Relaxed point defects in CeO2 (Fm-3m)

Each is one defect in a periodic cell, named by the atoms that it adds and removes. Nearby atoms may have rearranged, and its site needn't be the most stable one. Unless it was free, the lattice is the bulk crystal's, which may come from another functional.

One interstitial O atom (Ce20O41, charge +4), loosely relaxed in HSE06:
61
Lattice="-2.7188 5.4376 8.1563 8.1563 5.4376 2.7188 -8.1563 5.4376 -2.7188" pbc="T T T"
O -7.01 6.895 -1.444
O -4.079 4.094 -1.336
O -4.256 6.819 -1.336
Ce -2.784 2.774 -0.088
Ce 0.004 5.436 0.031
Ce -2.769 8.113 0.013
Ce -5.397 5.381 0.083
O 0.004 2.021 0.714
O -1.121 1.441 1.295
O -4.08 4.071 1.332
O 1.366 6.827 1.342
O -6.776 6.871 1.323
O -1.39 9.547 1.315
O 1.366 9.557 1.307
O -1.361 4.132 1.41
O 1.424 4.131 1.449
O -4.058 6.765 1.381
O -1.342 6.828 1.353
O -4.093 9.48 1.385
Ce -2.71 5.482 2.744
Ce 2.766 5.489 2.717
Ce 0.015 8.17 2.697
Ce -5.426 8.145 2.756
Ce -2.781 10.753 2.788
Ce 0.025 2.949 2.977
O -9.515 9.418 4.029
O -1.367 12.277 4.037
O -1.348 4.143 4.126
O -4.062 6.784 4.083
O -1.312 6.843 4.072
O 4.268 6.783 4.065
O 1.447 6.855 4.069
O -6.803 9.549 4.122
O -4.073 9.477 4.104
O -1.372 9.533 4.085
O 1.369 9.564 4.053
O -4.082 12.166 4.068
O 1.376 4.169 4.16
Ce 2.764 8.159 5.421
Ce -5.471 10.858 5.449
Ce -0.004 10.881 5.407
Ce -2.774 13.505 5.382
Ce 0.04 5.526 5.478
Ce -2.695 8.122 5.47
O -4.11 6.681 6.779
O -1.319 6.718 6.78
O 1.393 6.856 6.81
O -4.081 9.444 6.816
O -1.337 9.481 6.819
O 1.38 9.548 6.759
O 4.09 9.479 6.761
O -4.161 12.158 6.792
O -1.409 12.172 6.767
O 1.337 12.253 6.768
Ce -2.725 16.041 7.945
Ce 0.108 8.261 8.087
Ce 2.73 10.886 8.112
Ce 0.001 13.571 8.138
O 4.075 9.403 9.454
O 1.396 9.534 9.488
O 1.352 12.273 9.498
